Relaxed structures: P63/mmc Zn(0001) on Fm-3m Rb2Te(111)

16 cells of Zn(0001) on 3 of Rb2Te(111), with [2-1-10] along [1-21]; the film is strained by −1.1% and −1.1% in the plane and +2.7% along its normal. The learned potential PET-MAD placed the film on the substrate, for up to three pairs of terminations. DFT then relaxed up to 6 Å on each side of the interface, with the rest of the substrate held and the rest of the film rigid, and the same atoms of each slab alone.

The interface (Rb24Te12Zn80), relaxed in r2SCAN+rVV10:
116
Lattice="0 10.3962 0 -9.0034 -5.1981 0 0 0 43.2" pbc="T T F"
Rb -3.003 -1.728 7.099
Rb -6.004 3.47 7.099
Rb -0.002 3.47 7.099
Te -6.004 0.004 8.28
Te -0.002 0.004 8.28
Te -3.003 5.203 8.28
Rb -5.998 -3.458 9.547
Rb -8.999 1.74 9.547
Rb -2.997 1.74 9.547
Rb -6.002 0 11.983
Rb 0 0 11.983
Rb -3.001 5.198 11.983
Te -6.002 -3.465 13.208
Te -3.001 1.733 13.208
Te 0 6.931 13.208
Rb -3.001 -1.733 14.433
Rb -6.002 3.465 14.433
Rb 0 3.465 14.433
Rb -6.002 -3.465 16.883
Rb -3.001 1.733 16.883
Rb 0 6.931 16.883
Te -3.001 -1.733 18.109
Te -6.002 3.465 18.109
Te 0 3.465 18.109
Rb -6.002 0 19.334
Rb 0 0 19.334
Rb -3.001 5.198 19.334
Rb -8.986 -1.716 21.803
Rb -2.982 -1.716 21.856
Rb -5.984 3.481 21.855
Te -8.984 -5.077 22.935
Te -6.071 -0.031 22.934
Te -2.893 5.169 22.93
Rb -3.062 1.709 23.677
Rb -8.98 1.845 23.674
Rb -5.904 6.902 23.67
Zn -8.973 -4.362 25.875
Zn -6.667 -0.375 25.865
Zn -2.27 4.82 25.868
Zn -8.969 -1.704 26.422
Zn -4.488 -1.693 26.624
Zn -2.196 -0.392 26.628
Zn -6.716 2.17 26.625
Zn -4.448 3.508 26.621
Zn -6.741 4.803 26.628
Zn -2.215 7.37 26.621
Zn -6.776 -2.975 26.728
Zn -8.965 0.83 26.736
Zn -4.482 0.886 26.721
Zn -2.165 2.231 26.736
Zn -8.972 3.51 26.715
Zn -4.453 6.086 26.71
Zn -7.496 -1.699 28.943
Zn -0.7 2.18 28.947
Zn -0.731 4.755 28.947
Zn -7.5 -4.314 28.973
Zn -5.237 -3.006 28.992
Zn -5.254 -0.422 28.959
Zn -0.72 -0.399 28.968
Zn -7.469 0.865 28.985
Zn -2.963 0.877 28.998
Zn -5.231 2.177 28.983
Zn -7.479 3.481 28.985
Zn -2.966 3.49 28.978
Zn -5.222 4.775 28.974
Zn -2.955 6.059 28.953
Zn -0.73 7.366 28.989
Zn -2.975 8.675 28.965
Zn -8.974 -4.311 31.32
Zn -6.723 -3.012 31.32
Zn -8.974 -1.712 31.32
Zn -4.472 -1.712 31.32
Zn -6.723 -0.413 31.32
Zn -2.221 -0.413 31.32
Zn -8.974 0.887 31.32
Zn -4.472 0.887 31.32
Zn -6.723 2.186 31.32
Zn -2.221 2.186 31.32
Zn -8.974 3.486 31.32
Zn -4.472 3.486 31.32
Zn -6.723 4.785 31.32
Zn -2.221 4.785 31.32
Zn -4.472 6.085 31.32
Zn -2.221 7.384 31.32
Zn -7.478 -4.309 33.666
Zn -5.227 -3.01 33.666
Zn -7.478 -1.71 33.666
Zn -2.976 -1.71 33.666
Zn -5.227 -0.411 33.666
Zn -0.725 -0.411 33.666
Zn -7.478 0.889 33.666
Zn -2.976 0.889 33.666
Zn -5.227 2.188 33.666
Zn -0.725 2.188 33.666
Zn -7.478 3.488 33.666
Zn -2.976 3.488 33.666
Zn -5.227 4.787 33.666
Zn -0.725 4.787 33.666
Zn -2.976 6.087 33.666
Zn -0.725 7.386 33.666
Zn -8.978 -4.31 36.092
Zn -6.727 -3.01 36.092
Zn -8.978 -1.711 36.092
Zn -4.476 -1.711 36.092
Zn -6.727 -0.411 36.092
Zn -2.225 -0.411 36.092
Zn -8.978 0.888 36.092
Zn -4.476 0.888 36.092
Zn -6.727 2.188 36.092
Zn -2.225 2.188 36.092
Zn -8.978 3.487 36.092
Zn -4.476 3.487 36.092
Zn -6.727 4.787 36.092
Zn -2.225 4.787 36.092
Zn -4.476 6.086 36.092
Zn -2.225 7.386 36.092

The strained slab of P63/mmc Zn(0001) alone (Zn80), relaxed in r2SCAN+rVV10:
80
Lattice="0 10.3962 0 -9.0034 -5.1981 0 0 0 23.04" pbc="T T F"
Zn -8.966 -4.309 6.777
Zn -6.715 -3.01 6.777
Zn -8.966 -1.71 6.778
Zn -4.465 -1.711 6.776
Zn -6.715 -0.411 6.778
Zn -2.214 -0.411 6.777
Zn -8.966 0.889 6.777
Zn -4.465 0.888 6.778
Zn -6.716 2.188 6.777
Zn -2.214 2.188 6.777
Zn -8.966 3.488 6.777
Zn -4.465 3.488 6.777
Zn -6.715 4.787 6.778
Zn -2.214 4.787 6.777
Zn -4.465 6.087 6.777
Zn -2.214 7.386 6.778
Zn -7.471 -1.722 9.161
Zn -5.221 -0.423 9.161
Zn -7.472 0.877 9.161
Zn -2.97 0.877 9.161
Zn -5.221 2.177 9.161
Zn -0.719 2.177 9.161
Zn -7.472 3.476 9.162
Zn -2.97 3.476 9.162
Zn -5.221 4.776 9.161
Zn -0.719 4.776 9.162
Zn -7.471 6.075 9.161
Zn -2.97 6.075 9.161
Zn -5.221 7.375 9.162
Zn -0.719 7.375 9.161
Zn -2.97 8.674 9.161
Zn -0.719 9.974 9.162
Zn -8.965 -4.312 11.51
Zn -6.714 -3.013 11.51
Zn -8.965 -1.713 11.51
Zn -4.463 -1.713 11.51
Zn -6.714 -0.414 11.51
Zn -2.212 -0.414 11.51
Zn -8.965 0.886 11.51
Zn -4.463 0.886 11.51
Zn -6.714 2.185 11.51
Zn -2.212 2.185 11.51
Zn -8.965 3.485 11.51
Zn -4.463 3.485 11.51
Zn -6.714 4.784 11.51
Zn -2.212 4.784 11.51
Zn -4.463 6.084 11.51
Zn -2.212 7.383 11.51
Zn -7.469 -4.311 13.856
Zn -5.218 -3.011 13.856
Zn -7.469 -1.712 13.856
Zn -2.967 -1.712 13.856
Zn -5.218 -0.412 13.856
Zn -0.716 -0.412 13.856
Zn -7.469 0.887 13.856
Zn -2.967 0.888 13.856
Zn -5.218 2.187 13.856
Zn -0.716 2.187 13.856
Zn -7.469 3.487 13.856
Zn -2.967 3.487 13.856
Zn -5.218 4.786 13.856
Zn -0.716 4.786 13.856
Zn -2.967 6.086 13.856
Zn -0.716 7.385 13.856
Zn -8.969 -4.311 16.282
Zn -6.718 -3.012 16.282
Zn -8.969 -1.712 16.282
Zn -4.467 -1.712 16.282
Zn -6.718 -0.413 16.282
Zn -2.216 -0.413 16.282
Zn -8.969 0.887 16.282
Zn -4.467 0.887 16.282
Zn -6.718 2.186 16.282
Zn -2.216 2.187 16.282
Zn -8.969 3.486 16.282
Zn -4.467 3.486 16.282
Zn -6.718 4.785 16.282
Zn -2.216 4.785 16.282
Zn -4.467 6.085 16.282
Zn -2.216 7.385 16.282
